Relaxed structures: amorphous Lu0.9La0.1O1.5 on GaN

The learned potential PET-MAD made the insulator by melting and quenching. DFT then relaxed each cell, the stacks only partly.

A periodic stack with two interfaces, and hydrogen caps where the channel is cut (Ga120H18La4Lu36N120O69), relaxed in r2SCAN:
367
Lattice="9.5674 5.5237 0 -9.5674 5.5237 0 0 0 45.1635" pbc="T T T"
Ga -1.54 2.772 0.013
Ga 4.762 2.775 0.056
Ga 3.232 5.575 0.056
Ga 6.419 5.579 0.079
Ga -4.793 2.795 0.319
N 0.052 1.838 0.603
N -7.932 4.634 0.621
N -1.553 4.617 0.647
N -4.812 4.654 0.615
N -3.221 7.336 0.645
N -0.021 7.442 0.585
N -3.172 1.908 0.686
N 3.153 1.915 0.655
N 4.819 4.629 0.67
N 7.977 4.61 0.664
N 1.599 4.699 0.657
N 3.168 7.421 0.671
Ga -0.004 7.378 2.548
Ga -3.172 1.844 2.643
Ga 0.019 1.836 2.56
Ga 3.177 1.854 2.585
Ga -7.968 4.605 2.563
Ga -4.791 4.634 2.609
Ga -1.583 4.607 2.587
Ga 1.588 4.61 2.586
Ga 4.788 4.601 2.606
Ga -3.189 7.365 2.584
Ga 3.164 7.366 2.627
Ga -1.586 10.12 2.592
N 0 0 3.237
N -4.784 2.762 3.237
N -1.595 2.762 3.237
N 1.595 2.762 3.237
N 4.784 2.762 3.237
N -6.378 5.524 3.237
N -3.189 5.524 3.237
N 0 5.524 3.237
N 3.189 5.524 3.237
N 6.378 5.524 3.237
N -1.595 8.286 3.237
N 1.595 8.286 3.237
Ga 0 0 5.194
Ga -4.784 2.762 5.194
Ga -1.595 2.762 5.194
Ga 1.595 2.762 5.194
Ga 4.784 2.762 5.194
Ga -6.378 5.524 5.194
Ga -3.189 5.524 5.194
Ga 0 5.524 5.194
Ga 3.189 5.524 5.194
Ga 6.378 5.524 5.194
Ga -1.595 8.286 5.194
Ga 1.595 8.286 5.194
N -3.189 1.841 5.835
N 0 1.841 5.835
N 3.189 1.841 5.835
N -7.973 4.603 5.835
N -4.784 4.603 5.835
N -1.595 4.603 5.835
N 1.595 4.603 5.835
N 4.784 4.603 5.835
N 7.973 4.603 5.835
N -3.189 7.365 5.835
N 0 7.365 5.835
N 3.189 7.365 5.835
Ga -3.189 1.841 7.792
Ga 0 1.841 7.792
Ga 3.189 1.841 7.792
Ga -7.973 4.603 7.792
Ga -4.784 4.603 7.792
Ga -1.595 4.603 7.792
Ga 1.595 4.603 7.792
Ga 4.784 4.603 7.792
Ga 7.973 4.603 7.792
Ga -3.189 7.365 7.792
Ga 0 7.365 7.792
Ga 3.189 7.365 7.792
N 0 0 8.432
N -4.784 2.762 8.432
N -1.595 2.762 8.432
N 1.595 2.762 8.432
N 4.784 2.762 8.432
N -6.378 5.524 8.432
N -3.189 5.524 8.432
N 0 5.524 8.432
N 3.189 5.524 8.432
N 6.378 5.524 8.432
N -1.595 8.286 8.432
N 1.595 8.286 8.432
Ga 0 0 10.389
Ga -4.784 2.762 10.389
Ga -1.595 2.762 10.389
Ga 1.595 2.762 10.389
Ga 4.784 2.762 10.389
Ga -6.378 5.524 10.389
Ga -3.189 5.524 10.389
Ga 0 5.524 10.389
Ga 3.189 5.524 10.389
Ga 6.378 5.524 10.389
Ga -1.595 8.286 10.389
Ga 1.595 8.286 10.389
N -3.189 1.841 11.029
N 0 1.841 11.029
N 3.189 1.841 11.029
N -7.973 4.603 11.029
N -4.784 4.603 11.029
N -1.595 4.603 11.029
N 1.595 4.603 11.029
N 4.784 4.603 11.029
N 7.973 4.603 11.029
N -3.189 7.365 11.029
N 0 7.365 11.029
N 3.189 7.365 11.029
H -3.189 1.841 12.049
H 0 1.841 12.049
H 3.189 1.841 12.049
H -7.973 4.603 12.049
H -1.595 4.603 12.049
H 4.784 4.603 12.049
H -3.189 7.365 12.049
H 0 7.365 12.049
H 3.189 7.365 12.049
H -3.189 1.841 16.009
H 0 1.841 16.009
H 3.189 1.841 16.009
H -7.973 4.603 16.009
H -1.595 4.603 16.009
H 4.784 4.603 16.009
H -3.189 7.365 16.009
H 0 7.365 16.009
H 3.189 7.365 16.009
N -3.189 1.841 17.029
N 0 1.841 17.029
N 3.189 1.841 17.029
N -7.973 4.603 17.029
N -4.784 4.603 17.029
N -1.595 4.603 17.029
N 1.595 4.603 17.029
N 4.784 4.603 17.029
N 7.973 4.603 17.029
N -3.189 7.365 17.029
N 0 7.365 17.029
N 3.189 7.365 17.029
Ga 0 0 17.669
Ga -4.784 2.762 17.669
Ga -1.595 2.762 17.669
Ga 1.595 2.762 17.669
Ga 4.784 2.762 17.669
Ga -6.378 5.524 17.669
Ga -3.189 5.524 17.669
Ga 0 5.524 17.669
Ga 3.189 5.524 17.669
Ga 6.378 5.524 17.669
Ga -1.595 8.286 17.669
Ga 1.595 8.286 17.669
N 0 0 19.626
N -4.784 2.762 19.626
N -1.595 2.762 19.626
N 1.595 2.762 19.626
N 4.784 2.762 19.626
N -6.378 5.524 19.626
N -3.189 5.524 19.626
N 0 5.524 19.626
N 3.189 5.524 19.626
N 6.378 5.524 19.626
N -1.595 8.286 19.626
N 1.595 8.286 19.626
Ga -3.189 1.841 20.266
Ga 0 1.841 20.266
Ga 3.189 1.841 20.266
Ga -7.973 4.603 20.266
Ga -4.784 4.603 20.266
Ga -1.595 4.603 20.266
Ga 1.595 4.603 20.266
Ga 4.784 4.603 20.266
Ga 7.973 4.603 20.266
Ga -3.189 7.365 20.266
Ga 0 7.365 20.266
Ga 3.189 7.365 20.266
N -3.189 1.841 22.223
N 0 1.841 22.223
N 3.189 1.841 22.223
N -7.973 4.603 22.223
N -4.784 4.603 22.223
N -1.595 4.603 22.223
N 1.595 4.603 22.223
N 4.784 4.603 22.223
N 7.973 4.603 22.223
N -3.189 7.365 22.223
N 0 7.365 22.223
N 3.189 7.365 22.223
Ga 0 0 22.863
Ga -4.784 2.762 22.863
Ga -1.595 2.762 22.863
Ga 1.595 2.762 22.863
Ga 4.784 2.762 22.863
Ga -6.378 5.524 22.863
Ga -3.189 5.524 22.863
Ga 0 5.524 22.863
Ga 3.189 5.524 22.863
Ga 6.378 5.524 22.863
Ga -1.595 8.286 22.863
Ga 1.595 8.286 22.863
N 0 0 24.82
N -4.784 2.762 24.82
N -1.595 2.762 24.82
N 1.595 2.762 24.82
N 4.784 2.762 24.82
N -6.378 5.524 24.82
N -3.189 5.524 24.82
N 0 5.524 24.82
N 3.189 5.524 24.82
N 6.378 5.524 24.82
N -1.595 8.286 24.82
N 1.595 8.286 24.82
Ga 1.558 4.593 25.4
Ga 4.824 4.579 25.407
Ga 3.188 7.407 25.419
Ga -3.191 1.843 25.497
Ga -0.009 1.84 25.47
Ga -7.961 4.599 25.455
Ga -4.776 4.607 25.501
Ga -1.601 4.59 25.496
Ga -3.188 7.346 25.498
Ga -6.383 7.353 25.487
Ga -0.014 7.367 25.479
Ga -1.588 10.117 25.47
N 0.001 1.819 27.405
N -1.581 4.527 27.443
N -4.767 4.573 27.449
N 1.568 4.629 27.362
N 4.818 4.558 27.384
N -6.413 7.326 27.442
N -3.223 7.294 27.45
N -0.063 7.348 27.416
N 6.345 7.334 27.447
N 3.172 7.362 27.394
N -1.579 10.094 27.402
N 1.645 10.059 27.374
Ga 3.217 5.502 27.528
Ga 1.559 2.782 28.039
Ga 0.052 10.997 27.99
Ga -1.603 2.674 28.124
Ga -6.369 5.46 28.086
Ga -0.05 5.521 28.075
Ga 6.424 5.487 28.083
Ga -4.803 8.233 28.072
Ga 1.537 8.247 28.062
Ga -1.663 8.269 28.108
Ga 4.76 8.273 28.134
Ga -3.156 5.444 28.178
O -9.167 5.389 29.743
O 1.667 3.211 29.811
O 4.586 2.85 29.886
O 6.48 5.371 29.898
O -0.035 5.555 29.93
O 1.441 8.041 29.881
O -1.914 8.192 29.925
O -1.595 2.371 29.959
O -2.988 5.057 29.962
O -6.266 5.425 29.971
O 4.537 8.187 29.953
La 2.318 5.532 30.75
Lu 2.877 1.887 30.84
Lu 5.737 6.925 31.136
Lu -0.33 7.469 31.114
Lu -1.343 4.184 31.208
Lu 1.7 9.837 31.193
Lu -0.727 0.796 31.258
Lu -4.591 4.655 31.351
La -3.498 9.002 31.475
O 4.35 5.495 31.946
O 1.308 0.893 32.027
O -0.348 9.526 32.038
O -3.339 3.184 32.273
O 1.396 4.464 32.41
O -1.102 5.984 32.496
O -4.083 6.435 32.48
O 1.504 7.396 32.475
O 7.149 5.792 32.591
O -0.788 2.601 32.669
O 3.355 2.782 32.687
O -6.327 4.461 32.759
Lu 1.152 2.518 33.525
Lu 0.726 5.824 33.851
Lu -2.424 2.022 34.021
Lu 3.777 4.806 33.95
Lu -1.086 9.932 33.984
Lu -2.552 6.233 34.126
Lu -5.637 6.672 34.071
Lu 2.521 8.54 34.201
O -2.571 8.474 34.308
O 2.57 6.403 34.806
O -0.894 0.784 34.985
O 2.071 1.219 35.139
O -2.338 3.911 35.056
O 1.154 3.988 35.135
O 4.104 3.121 35.183
O 0.66 9.207 35.204
O 5.276 5.619 35.262
O -0.748 6.178 35.331
O -4.221 5.949 35.385
O 4.146 8.5 35.504
Lu 5.916 3.754 36.299
Lu -0.651 4.044 36.383
Lu -8.827 5.806 36.402
Lu -4.051 4.189 36.539
Lu 3.819 6.662 36.713
Lu -0.125 7.63 36.686
Lu 2.642 2.942 36.807
O -1.579 9.033 37.226
O 0.505 2.329 37.292
O 1.723 7.34 37.649
O -2.282 3.312 37.7
O -4.85 8.072 37.683
O 3.012 4.863 37.796
O -7.361 5.106 37.852
O -0.495 5.623 37.945
O 5.888 5.279 38.139
O -3.958 5.373 38.342
O 4.414 8.032 38.308
Lu -3.18 1.91 38.954
Lu 1.386 5.585 38.999
Lu -5.741 6.208 39.042
O 2.52 2.492 39.111
Lu 2.38 8.835 39.107
Lu -1.729 9.965 39.14
Lu -2.155 5.002 39.215
Lu 4.506 3.862 39.311
O -1.252 0.903 39.417
Lu 0.46 2.297 39.501
O 0.152 9.39 40.173
O -2.397 3.231 40.541
O 0.318 4.26 40.497
O -6.354 4.682 40.486
O 1.69 6.922 40.583
O 6.387 4.393 40.734
O -4.91 7.411 40.684
O -1.928 6.285 40.966
O 3.363 4.365 41.085
O 1.057 1.198 41.266
La -0.266 7.877 41.848
Lu 2.837 2.253 41.912
La -1.347 0.842 41.984
Lu -7.707 4.792 42.093
Lu -1.432 4.388 42.159
Lu 1.876 5.381 42.209
Lu -3.538 6.955 42.243
Lu 5.08 4.663 42.447
O 1.655 8.389 43.223
O 1.735 3.389 43.317
O -3.117 5.215 43.341
O -0.018 5.71 43.266
O -6.438 5.962 43.279
O -2.062 8.194 43.3
O -0.008 10.655 43.326
O -1.386 2.683 43.368
O 4.678 2.809 43.356
O 3.519 5.808 43.435
O 6.511 5.794 43.442
Ga 1.596 2.88 45.078
Ga -6.4 5.636 45.104
Ga 0.006 5.596 45.134
Ga -1.672 8.313 45.1
Ga 1.594 8.344 45.055
Ga 0.014 11.013 45.132
Ga -3.159 5.487 45.157

A periodic stack with two interfaces, and hydrogen caps where the channel is cut (Ga120H18La4Lu36N120O69), relaxed in r2SCAN:
367
Lattice="9.5674 5.5237 0 -9.5674 5.5237 0 0 0 45.2597" pbc="T T T"
Ga 0.011 0.005 0.047
Ga -4.738 2.764 0.022
Ga -1.556 2.751 0.032
Ga 0.03 5.502 0.04
Ga -4.774 8.281 0.002
Ga -1.582 8.28 -0.004
Ga 1.645 8.287 0.007
Ga 1.659 2.733 0.083
Ga -3.195 5.481 0.097
N -3.153 1.826 0.646
N -7.94 4.602 0.622
N 1.641 4.604 0.641
N 4.774 4.6 0.619
N -3.173 7.358 0.632
N 0.032 7.371 0.615
N 3.221 7.373 0.639
N -1.597 10.113 0.636
N 0.034 1.843 0.674
N -4.796 4.588 0.683
N -1.57 4.6 0.672
N -6.323 7.333 0.669
Ga -3.185 1.838 2.591
Ga 0.002 1.843 2.608
Ga -7.963 4.604 2.578
Ga -4.795 4.601 2.607
Ga -1.59 4.601 2.609
Ga 1.607 4.607 2.588
Ga 4.778 4.604 2.572
Ga 7.968 4.602 2.585
Ga -6.367 7.356 2.602
Ga -3.189 7.369 2.59
Ga 0.004 7.369 2.583
Ga 3.193 7.364 2.585
N 0 0 3.237
N -4.784 2.762 3.237
N -1.595 2.762 3.237
N 1.595 2.762 3.237
N 4.784 2.762 3.237
N -6.378 5.524 3.237
N -3.189 5.524 3.237
N 0 5.524 3.237
N 3.189 5.524 3.237
N 6.378 5.524 3.237
N -1.595 8.286 3.237
N 1.595 8.286 3.237
Ga 0 0 5.194
Ga -4.784 2.762 5.194
Ga -1.595 2.762 5.194
Ga 1.595 2.762 5.194
Ga 4.784 2.762 5.194
Ga -6.378 5.524 5.194
Ga -3.189 5.524 5.194
Ga 0 5.524 5.194
Ga 3.189 5.524 5.194
Ga 6.378 5.524 5.194
Ga -1.595 8.286 5.194
Ga 1.595 8.286 5.194
N -3.189 1.841 5.834
N 0 1.841 5.834
N 3.189 1.841 5.834
N -7.973 4.603 5.834
N -4.784 4.603 5.834
N -1.595 4.603 5.834
N 1.595 4.603 5.834
N 4.784 4.603 5.834
N 7.973 4.603 5.834
N -3.189 7.365 5.834
N 0 7.365 5.834
N 3.189 7.365 5.834
Ga -3.189 1.841 7.791
Ga 0 1.841 7.791
Ga 3.189 1.841 7.791
Ga -7.973 4.603 7.791
Ga -4.784 4.603 7.791
Ga -1.595 4.603 7.791
Ga 1.595 4.603 7.791
Ga 4.784 4.603 7.791
Ga 7.973 4.603 7.791
Ga -3.189 7.365 7.791
Ga 0 7.365 7.791
Ga 3.189 7.365 7.791
N 0 0 8.432
N -4.784 2.762 8.432
N -1.595 2.762 8.432
N 1.595 2.762 8.432
N 4.784 2.762 8.432
N -6.378 5.524 8.432
N -3.189 5.524 8.432
N 0 5.524 8.432
N 3.189 5.524 8.432
N 6.378 5.524 8.432
N -1.595 8.286 8.432
N 1.595 8.286 8.432
Ga 0 0 10.389
Ga -4.784 2.762 10.389
Ga -1.595 2.762 10.389
Ga 1.595 2.762 10.389
Ga 4.784 2.762 10.389
Ga -6.378 5.524 10.389
Ga -3.189 5.524 10.389
Ga 0 5.524 10.389
Ga 3.189 5.524 10.389
Ga 6.378 5.524 10.389
Ga -1.595 8.286 10.389
Ga 1.595 8.286 10.389
N -3.189 1.841 11.029
N 0 1.841 11.029
N 3.189 1.841 11.029
N -7.973 4.603 11.029
N -4.784 4.603 11.029
N -1.595 4.603 11.029
N 1.595 4.603 11.029
N 4.784 4.603 11.029
N 7.973 4.603 11.029
N -3.189 7.365 11.029
N 0 7.365 11.029
N 3.189 7.365 11.029
H -3.189 1.841 12.049
H 0 1.841 12.049
H 3.189 1.841 12.049
H -7.973 4.603 12.049
H -1.595 4.603 12.049
H 4.784 4.603 12.049
H -3.189 7.365 12.049
H 0 7.365 12.049
H 3.189 7.365 12.049
H -3.189 1.841 16.009
H 0 1.841 16.009
H 3.189 1.841 16.009
H -7.973 4.603 16.009
H -1.595 4.603 16.009
H 4.784 4.603 16.009
H -3.189 7.365 16.009
H 0 7.365 16.009
H 3.189 7.365 16.009
N -3.189 1.841 17.029
N 0 1.841 17.029
N 3.189 1.841 17.029
N -7.973 4.603 17.029
N -4.784 4.603 17.029
N -1.595 4.603 17.029
N 1.595 4.603 17.029
N 4.784 4.603 17.029
N 7.973 4.603 17.029
N -3.189 7.365 17.029
N 0 7.365 17.029
N 3.189 7.365 17.029
Ga 0 0 17.669
Ga -4.784 2.762 17.669
Ga -1.595 2.762 17.669
Ga 1.595 2.762 17.669
Ga 4.784 2.762 17.669
Ga -6.378 5.524 17.669
Ga -3.189 5.524 17.669
Ga 0 5.524 17.669
Ga 3.189 5.524 17.669
Ga 6.378 5.524 17.669
Ga -1.595 8.286 17.669
Ga 1.595 8.286 17.669
N 0 0 19.626
N -4.784 2.762 19.626
N -1.595 2.762 19.626
N 1.595 2.762 19.626
N 4.784 2.762 19.626
N -6.378 5.524 19.626
N -3.189 5.524 19.626
N 0 5.524 19.626
N 3.189 5.524 19.626
N 6.378 5.524 19.626
N -1.595 8.286 19.626
N 1.595 8.286 19.626
Ga -3.189 1.841 20.266
Ga 0 1.841 20.266
Ga 3.189 1.841 20.266
Ga -7.973 4.603 20.266
Ga -4.784 4.603 20.266
Ga -1.595 4.603 20.266
Ga 1.595 4.603 20.266
Ga 4.784 4.603 20.266
Ga 7.973 4.603 20.266
Ga -3.189 7.365 20.266
Ga 0 7.365 20.266
Ga 3.189 7.365 20.266
N -3.189 1.841 22.223
N 0 1.841 22.223
N 3.189 1.841 22.223
N -7.973 4.603 22.223
N -4.784 4.603 22.223
N -1.595 4.603 22.223
N 1.595 4.603 22.223
N 4.784 4.603 22.223
N 7.973 4.603 22.223
N -3.189 7.365 22.223
N 0 7.365 22.223
N 3.189 7.365 22.223
Ga 0 0 22.863
Ga -4.784 2.762 22.863
Ga -1.595 2.762 22.863
Ga 1.595 2.762 22.863
Ga 4.784 2.762 22.863
Ga -6.378 5.524 22.863
Ga -3.189 5.524 22.863
Ga 0 5.524 22.863
Ga 3.189 5.524 22.863
Ga 6.378 5.524 22.863
Ga -1.595 8.286 22.863
Ga 1.595 8.286 22.863
N 0 0 24.82
N -4.784 2.762 24.82
N -1.595 2.762 24.82
N 1.595 2.762 24.82
N 4.784 2.762 24.82
N -6.378 5.524 24.82
N -3.189 5.524 24.82
N 0 5.524 24.82
N 3.189 5.524 24.82
N 6.378 5.524 24.82
N -1.595 8.286 24.82
N 1.595 8.286 24.82
Ga 3.19 1.845 25.427
Ga -4.778 4.595 25.441
Ga 1.583 10.12 25.446
Ga -3.183 1.845 25.498
Ga -0.008 1.843 25.463
Ga -1.597 4.598 25.467
Ga 1.591 4.605 25.462
Ga 4.785 4.614 25.467
Ga 7.962 4.605 25.475
Ga -3.186 7.364 25.458
Ga -0.003 7.371 25.462
Ga 3.186 7.371 25.476
N -0.016 1.838 27.407
N 3.19 1.842 27.357
N -4.787 4.579 27.376
N -1.61 4.601 27.408
N 1.564 4.602 27.419
N 4.766 4.636 27.415
N 7.923 4.616 27.445
N -3.193 7.365 27.404
N -0.028 7.394 27.404
N 3.167 7.385 27.435
N 1.552 10.123 27.382
N -3.178 1.86 27.476
Ga -6.387 5.511 27.907
Ga 1.599 2.744 27.989
Ga 4.766 2.772 27.985
Ga -3.204 5.51 28.021
Ga 3.149 5.533 28.044
Ga 9.534 5.522 28.018
Ga -0.038 5.552 28.022
Ga -1.56 2.791 28.14
Ga 6.337 5.547 28.122
Ga -1.619 8.295 28.052
Ga 1.558 8.305 28.084
Ga 4.772 8.285 28.061
O -6.457 5.389 29.726
O 1.63 2.559 29.83
O 4.822 2.864 29.802
O -3.408 5.543 29.842
O -0.139 5.661 29.844
O 3.118 5.562 29.885
O 1.47 8.207 29.92
O -1.67 8.355 29.949
O -0.061 10.993 29.894
O -1.436 2.849 29.985
O 6.311 5.629 30.025
O 4.779 8.276 29.964
Lu -7.948 6.267 30.777
Lu -4.965 4.709 31.032
Lu -3.364 7.3 30.974
Lu -2.98 2.114 31.133
Lu 4.429 4.449 31.109
Lu 7.951 4.719 31.139
Lu -0.08 7.331 31.14
Lu 3.054 7.374 31.093
La 0.586 4.05 31.232
O 6.25 3.716 32.346
O -6.553 3.786 32.334
O 1.488 6.357 32.282
O -4.963 6.513 32.262
O 4.495 6.295 32.414
O -1.799 6.544 32.357
O -3.643 3.707 32.514
O 2.895 3.681 32.469
O 7.676 6.367 32.556
O -0.401 9.036 32.669
O 1.373 0.9 32.936
O -0.561 3.568 33.198
Lu 1.312 9.792 33.644
Lu -2.19 4.836 33.699
Lu -6.355 7.334 33.687
Lu 2.618 5.346 33.862
Lu 6.037 5.655 33.909
Lu -2.114 8.142 33.856
Lu -5.25 3.759 34.145
Lu -0.483 1.668 34.258
O -6.024 5.585 34.955
O -2.584 6.512 35.025
O 4.291 5.883 35.145
O 6.458 3.974 35.186
O 2.54 8.599 35.156
O 2.835 3.302 35.289
O -3.515 3.974 35.285
O 7.256 6.683 35.303
O 0.369 10.761 35.286
O 1.419 5.85 35.561
O -0.394 2.889 36.05
Lu 4.65 3.992 36.539
Lu 1.242 4.098 36.616
Lu -3.978 5.839 36.626
Lu 3.11 6.945 36.64
Lu -7.444 4.672 36.697
Lu -2.525 2.832 36.831
La 8.02 4.967 36.863
O -4.357 7.733 37.474
O 3.017 4.994 37.697
O -5.714 5.145 37.758
O 5.004 7.644 37.796
O -2.583 4.779 37.9
O 2.22 8.355 37.965
O 5.982 4.748 38.073
O -1.81 1.319 38.176
O 0.488 10.515 38.192
O 0.48 4.114 38.819
O -1.388 7.76 38.841
Lu -5.531 3.561 39.109
La 0.181 1.597 39.306
Lu -1.149 5.621 39.262
Lu -3.398 8.442 39.26
Lu 0.606 8.629 39.42
Lu 6.062 6.489 39.575
Lu 2.333 5.182 39.714
O 0.763 6.537 40.366
O 4.044 6.113 40.602
O -4.203 2.901 40.662
O 2.515 8.986 40.691
O 6.362 4.554 40.757
O -4.465 7.362 40.793
O -1.566 1.54 40.865
O 1.521 0.988 41.04
O 2.705 3.714 41.128
O -1.889 5.433 41.213
O -0.218 9.295 41.257
Lu -6.315 7.326 42.025
Lu 7.95 5.286 42.107
Lu 3.584 7.633 42.111
La 0.37 3.56 42.227
Lu 4.662 4.594 42.188
Lu -3.008 3.64 42.269
Lu -8.023 4.73 42.261
Lu -3.117 6.988 42.392
Lu 0.108 7.279 42.357
O -6.392 5.572 43.345
O 6.292 5.393 43.404
O 3.352 5.807 43.35
O -1.591 8.091 43.379
O -4.728 8.231 43.375
O 1.718 8.259 43.351
O 1.85 2.679 43.525
O -4.581 2.824 43.453
O -1.444 2.841 43.456
O -3.359 5.342 43.536
O 0.161 5.484 43.454
O -0.027 10.989 43.495
Ga -6.337 5.52 45.198
Ga 6.373 5.517 45.237
Ga 3.203 5.555 45.182
